Relaxed surfaces of Zr3P (Cmcm)

Miller indices refer to the conventional cell with roughly a = 3.6 Å, b = 10.5 Å, c = 8.4 Å. A slab's termination, or an adsorbate's site, needn't be the most stable one. Unless it was free, the lattice is the bulk crystal's, which may come from another functional.

A (010) slab (6 P and 18 Zr atoms), relaxed in r2SCAN:
24
Lattice="3.6608 0 0 0 8.3749 0 0 0 29.3545" pbc="T T F"
Zr 0 2.094 7.665
Zr 1.83 4.532 8.267
Zr 1.83 8.031 8.267
P 0 6.281 9.348
P 1.83 2.094 9.616
Zr 0 0.386 10.594
Zr 0 3.801 10.594
Zr 1.83 6.281 11.439
Zr 1.83 2.094 12.711
Zr 0 4.559 13.52
Zr 0 8.004 13.52
P 1.83 6.281 14.493
P 0 2.094 14.862
Zr 1.83 0.371 15.835
Zr 1.83 3.816 15.835
Zr 0 6.281 16.643
Zr 0 2.094 17.915
Zr 1.83 4.573 18.761
Zr 1.83 7.989 18.761
P 0 6.281 19.738
P 1.83 2.094 20.006
Zr 0 0.344 21.087
Zr 0 3.843 21.087
Zr 1.83 6.281 21.689

A (130) slab (10 P and 30 Zr atoms), relaxed in r2SCAN:
40
Lattice="7.5767 0 0 0 8.3749 0 0 0 26.6376" pbc="T T F"
P 5.369 2.094 7.58
Zr 3.188 0.507 8.028
Zr 3.188 3.681 8.028
Zr 0.493 2.094 8.121
Zr 6.162 4.563 8.445
Zr 6.162 7.999 8.445
Zr 1.293 6.281 8.9
P 4.109 6.281 8.865
P 2.608 2.094 10.047
Zr 5.397 2.094 10.311
Zr 0.595 0.376 10.61
Zr 0.595 3.812 10.61
Zr 3.537 4.584 10.942
Zr 3.537 7.978 10.942
Zr 6.306 6.281 11.257
P 1.549 6.281 11.584
P 7.545 2.094 12.597
Zr 2.781 2.094 12.848
Zr 5.527 0.377 13.102
Zr 5.527 3.81 13.102
Zr 0.901 4.565 13.536
Zr 0.901 7.998 13.536
Zr 3.647 6.281 13.789
P 6.46 6.281 14.041
P 4.879 2.094 15.054
Zr 0.122 2.094 15.381
Zr 2.891 0.397 15.695
Zr 2.891 3.791 15.695
Zr 5.833 4.563 16.028
Zr 5.833 7.999 16.028
Zr 1.031 6.281 16.327
P 3.82 6.281 16.591
Zr 5.135 2.094 17.738
P 2.319 2.094 17.772
Zr 0.267 0.376 18.193
Zr 0.267 3.812 18.193
Zr 5.935 6.281 18.517
Zr 3.24 4.694 18.609
Zr 3.24 7.868 18.609
P 1.06 6.281 19.057

A (023) slab (10 P and 30 Zr atoms), relaxed in r2SCAN:
40
Lattice="3.6608 0 0 1.8304 17.7599 0 0 0 26.2646" pbc="T T F"
P 3.661 5.951 7.771
Zr 1.83 1.055 7.859
Zr 3.661 10.324 7.996
Zr 3.661 15.817 7.995
Zr 1.83 4.193 8.427
Zr 1.83 12.716 8.479
Zr 1.83 7.707 8.643
P 1.83 17.439 9.112
P 1.83 10.391 9.937
Zr 3.661 2.211 10.272
Zr 3.661 5.792 10.428
Zr 1.83 14.935 10.367
Zr 3.661 12.246 10.924
Zr 3.661 8.777 11.046
Zr 3.661 17.343 10.978
P 1.83 4.065 11.3
P 3.661 14.914 12.395
Zr 1.83 6.893 12.799
Zr 1.83 10.421 12.792
Zr 1.83 1.769 12.935
Zr 3.661 4.143 13.329
Zr 1.83 13.251 13.472
Zr 1.83 16.779 13.466
P 3.661 8.758 13.87
P 3.661 1.847 14.965
Zr 3.661 14.895 15.218
Zr 3.661 6.329 15.287
Zr 3.661 11.426 15.34
Zr 1.83 0.12 15.837
Zr 1.83 8.737 15.897
Zr 1.83 3.701 15.993
P 1.83 13.281 16.327
P 1.83 6.233 17.153
Zr 1.83 15.965 17.622
Zr 3.661 1.719 17.837
Zr 1.83 10.956 17.786
Zr 3.661 7.855 18.27
Zr 3.661 13.348 18.268
Zr 3.661 4.857 18.406
P 3.661 17.721 18.493

A (021) slab (6 P and 18 Zr atoms), relaxed in r2SCAN:
24
Lattice="3.6608 0 0 1.8304 9.8687 0 0 0 27.1846" pbc="T T F"
Zr 3.661 0.783 7.789
Zr 3.661 7.963 8.07
Zr 1.83 3.192 8.369
P 1.83 6.145 8.387
Zr 3.661 5.068 9.902
P 3.661 2.311 10.124
Zr 1.83 0.346 10.197
Zr 1.83 7.677 10.79
Zr 1.83 3.397 11.917
Zr 3.661 0.898 12.568
P 3.661 8.789 12.645
Zr 3.661 5.971 12.793
Zr 1.83 7.837 14.392
P 1.83 5.019 14.54
Zr 3.661 3.041 14.616
Zr 1.83 0.542 15.267
Zr 3.661 6.131 16.395
Zr 1.83 3.593 16.988
P 3.661 1.628 17.061
Zr 1.83 8.74 17.283
Zr 1.83 0.747 18.816
P 3.661 7.663 18.798
Zr 1.83 5.845 19.115
Zr 3.661 3.156 19.396

A (001) slab (4 P and 12 Zr atoms), relaxed in r2SCAN with the first 5 atoms held:
16
Lattice="3.6608 0 0 1.8304 5.2204 0 0 0 30.0214" pbc="T T F"
Zr 3.661 1.447 12.418
P 1.83 2.412 14.147
Zr 3.661 4.567 14.147
Zr 3.661 1.447 15.875
Zr 1.83 3.773 16.606
Zr 3.661 1.508 7.575
Zr 1.83 3.819 8.271
Zr 1.83 0.676 9.919
P 3.661 2.804 9.954
Zr 1.83 3.763 11.673
Zr 1.83 0.68 18.345
P 3.661 2.793 18.347
Zr 1.83 3.827 20.029
Zr 3.661 1.503 20.877
Zr 3.661 4.408 22.422
P 1.83 2.505 22.482

A (011) slab (8 P and 24 Zr atoms), relaxed in r2SCAN:
32
Lattice="3.6608 0 0 0 13.3847 0 0 0 28.3136" pbc="T T F"
P 0 4.782 7.841
Zr 1.83 2.95 8.269
Zr 0 9.012 8.824
Zr 1.83 6.368 8.97
Zr 0 0.794 9.742
Zr 1.83 11.235 9.653
Zr 0 4.19 10.445
P 1.83 8.726 10.751
P 1.83 2.331 10.953
Zr 0 6.952 11.586
Zr 0 10.393 12.021
Zr 1.83 13.081 11.981
Zr 0 1.995 12.927
Zr 1.83 4.753 13.038
Zr 1.83 8.27 13.572
P 0 12.754 13.964
P 0 6.439 14.35
Zr 1.83 10.923 14.741
Zr 1.83 1.056 15.275
Zr 0 3.813 15.387
Zr 1.83 6.112 16.333
Zr 0 8.8 16.293
Zr 0 12.241 16.728
P 1.83 3.477 17.361
P 1.83 10.468 17.563
Zr 0 1.619 17.869
Zr 0 5.015 18.572
Zr 1.83 7.958 18.661
Zr 1.83 12.825 19.344
Zr 0 10.181 19.489
Zr 1.83 2.858 20.045
P 0 1.026 20.473

A (041) slab (10 P and 30 Zr atoms), relaxed in r2SCAN:
40
Lattice="3.6608 0 0 1.8304 17.5445 0 0 0 26.971" pbc="T T F"
Zr 3.661 0.107 7.649
P 3.661 2.834 8.267
Zr 1.83 4.697 8.389
Zr 1.83 14.329 8.473
Zr 3.661 11.757 8.604
Zr 3.661 7.419 8.754
P 3.661 16.276 9.045
Zr 1.83 1.459 9.553
Zr 1.83 9.589 9.954
P 1.83 12.375 10.461
Zr 3.661 14.278 10.929
Zr 3.661 3.792 10.975
Zr 1.83 6.378 11.003
Zr 1.83 16.879 11.052
P 3.661 8.313 11.47
Zr 3.661 11.058 11.939
Zr 1.83 1.635 12.505
P 1.83 4.408 13.032
Zr 3.661 6.332 13.452
Zr 1.83 8.926 13.474
Zr 1.83 13.279 13.497
Zr 3.661 15.873 13.519
P 3.661 0.252 13.939
Zr 3.661 3.025 14.466
Zr 3.661 11.146 15.032
P 3.661 13.892 15.501
Zr 1.83 5.326 15.919
Zr 1.83 0.868 15.996
Zr 3.661 7.927 16.042
Zr 1.83 15.827 15.968
P 1.83 9.83 16.51
Zr 1.83 12.616 17.017
Zr 3.661 3.201 17.418
P 3.661 5.929 17.926
Zr 3.661 14.785 18.217
Zr 3.661 10.448 18.367
Zr 1.83 7.875 18.498
Zr 1.83 17.508 18.582
P 1.83 1.827 18.704
Zr 1.83 4.553 19.322

A (131) slab (10 P and 30 Zr atoms), relaxed in r2SCAN:
40
Lattice="7.5767 0 0 2.6532 8.7465 0 0 0 26.4587" pbc="T T F"
Zr 6.135 2.544 7.64
Zr 3.17 6.725 8.323
P 5.406 8.289 8.347
Zr 1.291 4.015 8.41
Zr 6.238 5.756 8.421
P 4.166 4.119 8.515
Zr 8.095 8.385 8.835
Zr 0.658 1.091 9.199
Zr 3.48 1.822 9.732
Zr 6.314 3.337 10.609
P 2.642 7.709 10.71
Zr 8.206 5.932 10.75
P 1.524 3.242 10.946
Zr 3.517 5.072 10.92
Zr 5.448 7.586 10.99
Zr 5.501 0.433 11.723
Zr 0.899 1.034 12.291
Zr 3.64 2.589 13.064
Zr 5.539 5.156 13.138
P 7.533 6.975 13.147
P 6.472 2.517 13.312
Zr 8.466 4.336 13.321
Zr 2.788 6.902 13.394
Zr 5.529 8.458 14.168
Zr 5.85 0.312 14.736
Zr 0.98 1.906 15.468
Zr 2.911 4.419 15.538
P 4.904 6.249 15.512
P 3.786 1.782 15.749
Zr 5.799 3.559 15.708
Zr 7.691 6.155 15.85
Zr 2.948 7.67 16.727
Zr 5.77 8.4 17.259
Zr 5.91 1.106 17.624
P 2.262 5.372 17.943
Zr 7.767 3.736 18.038
Zr 5.137 5.476 18.049
P 1.023 1.203 18.111
Zr 3.258 2.766 18.136
Zr 7.869 6.948 18.819

A (112) slab (8 P and 24 Zr atoms), relaxed in r2SCAN:
32
Lattice="5.532 0 0 2.4225 10.8571 0 0 0 24.2257" pbc="T T F"
P 2.734 4.244 7.538
Zr 4.064 6.502 7.559
Zr 2.945 1.632 7.97
Zr 5.554 9.253 8.145
Zr 0.219 0.444 8.221
Zr 5.554 3.571 8.315
Zr 6.853 6.405 8.704
P 2.944 8.657 8.716
P 1.425 2.046 10.152
Zr 2.953 4.263 10.182
Zr 4.316 7.099 10.596
Zr 4.163 10.303 10.666
Zr 4.338 1.391 10.914
Zr 6.912 9.07 10.898
Zr 5.693 4.235 11.394
P 1.682 6.458 11.394
Zr 1.738 2.09 12.832
P 2.639 10.724 12.832
Zr 3.092 4.934 13.311
Zr 2.941 8.112 13.328
Zr 5.689 6.879 13.559
Zr 5.537 10.083 13.63
Zr 4.478 2.062 14.044
P 6.005 4.279 14.074
P 6.909 8.525 15.51
Zr 3 10.778 15.522
Zr 1.876 2.754 15.911
Zr 1.679 5.881 16.005
Zr 4.299 7.929 16.081
Zr 4.485 4.693 16.255
P 4.696 2.081 16.688
Zr 5.789 10.68 16.667

A (170) slab (16 P and 48 Zr atoms), relaxed in r2SCAN:
64
Lattice="8.3749 0 0 0 13.8355 0 0 0 26.2215" pbc="T T F"
Zr 0.441 9.773 7.704
Zr 3.746 9.773 7.704
Zr 6.281 11.692 7.7
P 2.094 7.61 7.918
P 6.281 9.117 8.756
Zr 0.357 12.949 8.887
Zr 3.831 12.949 8.887
Zr 6.281 1.061 8.952
Zr 4.558 7.08 8.969
Zr 8.004 7.08 8.969
Zr 2.094 5.24 9.264
P 2.094 10.906 9.392
Zr 0.442 2.541 10.115
Zr 3.745 2.541 10.115
P 6.281 12.52 10.178
Zr 6.281 4.611 10.303
Zr 2.094 8.452 10.547
Zr 4.611 10.435 10.456
Zr 7.951 10.435 10.456
P 2.094 0.412 10.587
P 6.281 2.106 11.382
Zr 4.583 0.023 11.725
Zr 7.979 0.023 11.725
Zr 0.383 5.979 11.684
Zr 3.805 5.979 11.684
Zr 6.281 7.982 11.676
P 2.094 3.864 11.83
Zr 2.094 11.806 11.905
P 6.281 5.453 12.898
Zr 4.567 3.378 13.01
Zr 7.995 3.378 13.01
Zr 2.094 1.373 13.149
Zr 6.281 11.364 13.073
Zr 0.38 9.359 13.211
Zr 3.807 9.359 13.211
P 2.094 7.284 13.323
Zr 6.281 0.931 14.317
P 6.281 8.873 14.392
Zr 2.094 4.755 14.546
Zr 4.57 6.758 14.538
Zr 7.992 6.758 14.538
Zr 0.395 12.714 14.496
Zr 3.792 12.714 14.496
P 2.094 10.631 14.839
P 6.281 12.324 15.635
Zr 6.281 4.285 15.674
Zr 0.424 2.302 15.766
Zr 3.764 2.302 15.766
Zr 2.094 8.126 15.918
P 2.094 0.217 16.043
Zr 4.63 10.195 16.107
Zr 7.932 10.195 16.107
P 6.281 1.831 16.83
Zr 6.281 7.497 16.957
Zr 0.371 5.656 17.252
Zr 3.816 5.656 17.252
Zr 2.094 11.676 17.27
Zr 4.544 13.624 17.334
Zr 8.018 13.624 17.334
P 2.094 3.62 17.465
P 6.281 5.127 18.303
Zr 2.094 1.045 18.521
Zr 4.629 2.964 18.517
Zr 7.934 2.964 18.517
